Relaxed structures: P42/mnm NiF2(110) on F-43m InSb(110)

3 cells of NiF2(110) on 2 of InSb(110), with [1-10] along [001]; the film is strained by +0.6% and −0.1% in the plane and +0.0% along its normal. The learned potential PET-MAD placed the film on the substrate, for up to three pairs of terminations. DFT then relaxed up to 6 Å on each side of the interface, with the rest of the substrate held and the rest of the film rigid, and the same atoms of each slab alone.

The interface (72 F, 20 In, 36 Ni and 20 Sb atoms), relaxed in r2SCAN+rVV10:
148
Lattice="0 6.5275 0 -9.2313 0 0 0 0 56" pbc="T T F"
Sb -4.616 5.098 7.187
Sb 0 5.098 7.187
In -6.927 3.734 8.004
In -2.311 3.734 8.004
In -9.225 6.472 9.688
In -4.609 6.472 9.688
Sb -6.917 1.583 9.782
Sb -2.302 1.583 9.782
In -6.923 3.264 12.056
In -2.308 3.264 12.056
Sb -4.616 4.896 12.056
Sb 0 4.896 12.056
In -4.616 0 14.364
In 0 0 14.364
Sb -6.923 1.632 14.364
Sb -2.308 1.632 14.364
In -6.923 3.264 16.672
In -2.308 3.264 16.672
Sb -4.616 4.896 16.672
Sb 0 4.896 16.672
In -4.616 0 18.98
In 0 0 18.98
Sb -6.923 1.632 18.98
Sb -2.308 1.632 18.98
In -6.923 3.264 21.288
In -2.308 3.264 21.288
Sb -4.616 4.896 21.288
Sb 0 4.896 21.288
In -4.616 0 23.596
In 0 0 23.596
Sb -6.923 1.632 23.596
Sb -2.308 1.632 23.596
In -2.311 3.261 25.936
Sb -4.62 4.884 25.908
Sb -0.003 4.886 25.909
In -6.928 3.223 26.013
In -4.53 0.226 28.017
In -0.09 0.228 28.017
Sb -6.925 1.701 28.406
Sb -2.312 1.939 28.436
F -3.885 5.546 29.847
F -6.917 5.461 29.941
F -0.724 5.549 29.85
Ni -6.918 2.208 31.058
F -8.501 3.473 31.078
F -5.336 3.475 31.082
F -8.508 0.94 31.21
F -5.327 0.941 31.212
Ni -3.805 2.229 31.196
Ni -0.798 2.227 31.197
F -2.3 3.533 31.247
Ni -8.436 5.462 31.181
Ni -5.4 5.463 31.182
Ni -2.304 5.501 31.159
F -2.302 0.934 31.376
F -3.841 5.461 32.448
F -0.765 5.463 32.446
F -6.918 5.452 32.488
F -6.918 2.28 33.12
F -3.855 2.282 33.175
F -0.75 2.278 33.173
F -8.454 0.273 34.436
F -5.378 0.273 34.438
F -2.3 0.277 34.434
Ni -8.442 2.254 34.439
Ni -5.394 2.254 34.439
Ni -3.839 5.515 34.44
Ni -0.762 5.514 34.439
Ni -2.302 2.258 34.454
F -8.457 4.23 34.469
F -5.374 4.23 34.472
F -2.301 4.235 34.455
Ni -6.916 5.51 34.455
F -6.917 2.252 35.731
F -3.84 2.252 35.731
F -0.763 2.252 35.731
F -6.917 5.515 36.423
F -3.84 5.515 36.423
F -0.763 5.515 36.423
F -8.456 0.966 37.71
F -5.379 0.966 37.71
F -2.302 0.966 37.71
Ni -6.917 2.252 37.71
Ni -3.84 2.252 37.71
Ni -0.763 2.252 37.71
F -8.456 3.538 37.71
F -5.379 3.538 37.71
F -2.302 3.538 37.71
Ni -8.456 5.516 37.71
Ni -5.379 5.516 37.71
Ni -2.302 5.516 37.71
F -6.917 5.515 38.997
F -3.84 5.515 38.997
F -0.763 5.515 38.997
F -6.917 2.252 39.689
F -3.84 2.252 39.689
F -0.763 2.252 39.689
F -8.456 0.274 40.976
F -5.379 0.274 40.976
F -2.302 0.274 40.976
Ni -8.456 2.252 40.976
Ni -5.379 2.252 40.976
Ni -2.302 2.252 40.976
F -8.456 4.23 40.976
F -5.379 4.23 40.976
F -2.302 4.23 40.976
Ni -6.917 5.516 40.976
Ni -3.84 5.516 40.976
Ni -0.763 5.516 40.976
F -6.917 2.252 42.262
F -3.84 2.252 42.262
F -0.763 2.252 42.262
F -6.917 5.515 42.955
F -3.84 5.515 42.955
F -0.763 5.515 42.955
F -8.453 0.961 44.233
F -5.376 0.961 44.233
F -2.299 0.961 44.233
F -8.454 3.544 44.239
F -5.377 3.544 44.239
F -2.299 3.544 44.239
Ni -8.456 5.517 44.194
Ni -5.379 5.517 44.194
Ni -2.301 5.517 44.194
Ni -6.916 2.252 44.269
Ni -3.839 2.252 44.269
Ni -0.761 2.252 44.269
F -6.917 5.519 45.481
F -3.84 5.519 45.481
F -0.763 5.519 45.481
F -6.918 2.252 46.236
F -3.841 2.252 46.236
F -0.764 2.252 46.236
Ni -6.918 5.516 47.387
Ni -3.841 5.516 47.387
Ni -0.764 5.516 47.387
F -8.457 0.215 47.593
F -5.38 0.215 47.593
F -2.302 0.215 47.593
Ni -8.458 2.251 47.636
Ni -5.38 2.251 47.636
Ni -2.303 2.251 47.636
F -8.457 4.288 47.592
F -5.38 4.288 47.592
F -2.303 4.288 47.592
F -6.92 2.254 48.77
F -3.843 2.254 48.77
F -0.766 2.254 48.77

The strained slab of P42/mnm NiF2(110) alone (72 F and 36 Ni atoms), relaxed in r2SCAN+rVV10:
108
Lattice="0 6.5275 0 -9.2313 0 0 0 0 32" pbc="T T F"
F -6.918 5.52 6.57
F -3.841 5.518 6.572
F -0.763 5.519 6.572
Ni -8.456 5.518 7.746
Ni -5.38 5.517 7.745
Ni -2.302 5.518 7.746
F -8.459 1.023 7.763
F -5.381 1.022 7.761
F -2.302 1.023 7.764
F -8.457 3.485 7.761
F -5.381 3.483 7.761
F -2.305 3.484 7.76
Ni -6.919 2.253 7.896
Ni -3.842 2.252 7.896
Ni -0.765 2.255 7.897
F -6.917 5.518 9.113
F -3.841 5.515 9.111
F -0.763 5.516 9.112
F -6.918 2.253 9.832
F -3.841 2.254 9.832
F -0.764 2.257 9.833
F -8.457 0.282 11.105
F -5.381 0.28 11.101
F -2.305 0.282 11.105
Ni -8.457 2.254 11.125
Ni -5.38 2.253 11.125
Ni -2.303 2.255 11.125
F -8.459 4.226 11.108
F -5.381 4.225 11.105
F -2.302 4.227 11.103
Ni -6.919 5.517 11.08
Ni -3.842 5.517 11.079
Ni -0.765 5.519 11.08
F -6.918 2.254 12.389
F -3.841 2.254 12.389
F -0.764 2.254 12.389
F -6.918 5.517 13.081
F -3.841 5.517 13.081
F -0.764 5.517 13.081
F -8.457 0.968 14.368
F -5.379 0.968 14.368
F -2.302 0.968 14.368
Ni -6.918 2.254 14.367
Ni -3.841 2.254 14.367
Ni -0.764 2.254 14.367
F -8.457 3.54 14.367
F -5.38 3.54 14.367
F -2.302 3.54 14.367
Ni -8.457 5.517 14.368
Ni -5.38 5.517 14.368
Ni -2.302 5.517 14.368
F -6.918 5.517 15.654
F -3.841 5.517 15.654
F -0.764 5.517 15.654
F -6.918 2.254 16.346
F -3.841 2.254 16.346
F -0.764 2.254 16.346
F -8.457 0.276 17.633
F -5.38 0.276 17.633
F -2.302 0.276 17.633
Ni -8.457 2.254 17.633
Ni -5.38 2.254 17.633
Ni -2.302 2.254 17.633
F -8.457 4.231 17.633
F -5.379 4.231 17.633
F -2.302 4.231 17.633
Ni -6.918 5.517 17.633
Ni -3.841 5.517 17.633
Ni -0.764 5.517 17.633
F -6.918 2.254 18.92
F -3.841 2.254 18.92
F -0.764 2.254 18.92
F -6.918 5.517 19.612
F -3.841 5.517 19.612
F -0.764 5.517 19.612
F -8.454 0.963 20.89
F -5.377 0.963 20.89
F -2.3 0.963 20.89
Ni -6.916 2.254 20.927
Ni -3.839 2.254 20.927
Ni -0.762 2.254 20.927
F -8.454 3.546 20.896
F -5.377 3.546 20.896
F -2.3 3.546 20.896
Ni -8.456 5.519 20.851
Ni -5.379 5.519 20.851
Ni -2.302 5.519 20.851
F -6.918 5.521 22.139
F -3.841 5.521 22.139
F -0.764 5.521 22.139
F -6.919 2.254 22.893
F -3.842 2.254 22.893
F -0.765 2.254 22.893
Ni -6.919 5.518 24.045
Ni -3.842 5.518 24.045
Ni -0.765 5.518 24.045
F -8.458 4.29 24.249
F -5.38 4.29 24.249
F -2.303 4.29 24.249
F -8.457 0.217 24.25
F -5.38 0.217 24.25
F -2.303 0.217 24.25
Ni -8.458 2.253 24.294
Ni -5.381 2.253 24.294
Ni -2.304 2.253 24.294
F -6.92 2.256 25.428
F -3.843 2.256 25.428
F -0.766 2.256 25.428
